Relaxed crystal structures

AgFeO2 (Pna21), relaxed in r2SCAN:
{"group": "Pna2_1", "cell": {"a": 5.552, "b": 7.057, "c": 5.615}, "sites": [["Fe", "4a", 0.0733, 0.124, 0], ["Ag", "4a", 0.0555, 0.6392, 0.0067], ["O", "4a", 0.0458, 0.0792, 0.3252], ["O", "4a", 0.1038, 0.6598, 0.421]]}

CuFeS2 (Pmc21), relaxed in r2SCAN:
{"group": "Pmc2_1", "cell": {"a": 3.685, "b": 6.368, "c": 6.147}, "sites": [["Fe", "2a", 0, 0.1678, 0], ["Cu", "2b", 0.5, 0.6716, 0.0052], ["S", "2a", 0, 0.1619, 0.3663], ["S", "2b", 0.5, 0.6646, 0.3754]]}

CuFeS2 (P-4m2), relaxed in r2SCAN:
{"group": "P-4m2", "cell": {"a": 3.72, "c": 5.195}, "sites": [["Fe", "1a", 0, 0, 0], ["Cu", "1c", 0.5, 0.5, 0.5], ["S", "2g", 0, 0.5, 0.2477]]}

AgFeSe2 (Ibam), relaxed in r2SCAN:
{"group": "Ibam", "cell": {"a": 6.068, "b": 10.76, "c": 5.77}, "sites": [["Ag", "4a", 0, 0, 0.25], ["Fe", "4b", 0.5, 0, 0.25], ["Se", "8j", 0.2047, 0.3656, 0]]}
